Relaxed crystal structures

TaNi3 (Pmmn), relaxed in PBE:
{"group": "Pmmn", "origin": 2, "cell": {"a": 4.25, "b": 5.116, "c": 4.553}, "sites": [["Ta", "2a", 0.25, 0.25, 0.1512], ["Ni", "2b", 0.25, 0.75, 0.1802], ["Ni", "4e", 0.25, 0.0004, 0.659]]}

Ni3Sb (Pmmn), relaxed in PBE:
{"group": "Pmmn", "origin": 2, "cell": {"a": 4.285, "b": 5.33, "c": 4.549}, "sites": [["Sb", "2a", 0.25, 0.25, 0.1771], ["Ni", "2b", 0.25, 0.75, 0.1838], ["Ni", "4e", 0.25, -0.0004, 0.671]]}

SrNi2Si (Pmmn), relaxed in PBE:
{"group": "Pmmn", "origin": 2, "cell": {"a": 4.017, "b": 6.544, "c": 5.713}, "sites": [["Sr", "2a", 0.25, 0.25, 0.1186], ["Si", "2b", 0.25, 0.75, 0.404], ["Ni", "4e", 0.25, 0.0637, 0.603]]}

CaNi2Si (Pmmn), relaxed in PBE:
{"group": "Pmmn", "origin": 2, "cell": {"a": 3.971, "b": 6.429, "c": 5.391}, "sites": [["Ca", "2a", 0.25, 0.25, 0.1248], ["Si", "2b", 0.25, 0.75, 0.3903], ["Ni", "4e", 0.25, 0.0608, 0.6143]]}

Ni2AlGe (Fm-3m), relaxed in PBE:
{"group": "Fm-3m", "cell": {"a": 5.829}, "sites": [["Ni", "8c", 0.25, 0.25, 0.25], ["Al", "4a", 0, 0, 0], ["Ge", "4b", 0.5, 0.5, 0.5]]}

KNi2P (Pmmn), relaxed in PBE:
{"group": "Pmmn", "origin": 2, "cell": {"a": 3.881, "b": 6.454, "c": 6.236}, "sites": [["K", "2a", 0.25, 0.25, 0.1001], ["P", "2b", 0.25, 0.75, 0.4289], ["Ni", "4e", 0.25, 0.0665, 0.5871]]}

RbNi2P (Pmmn), relaxed in PBE:
{"group": "Pmmn", "origin": 2, "cell": {"a": 3.887, "b": 6.495, "c": 6.559}, "sites": [["Rb", "2a", 0.25, 0.25, 0.1007], ["P", "2b", 0.25, 0.75, 0.4358], ["Ni", "4e", 0.25, 0.0674, 0.5824]]}
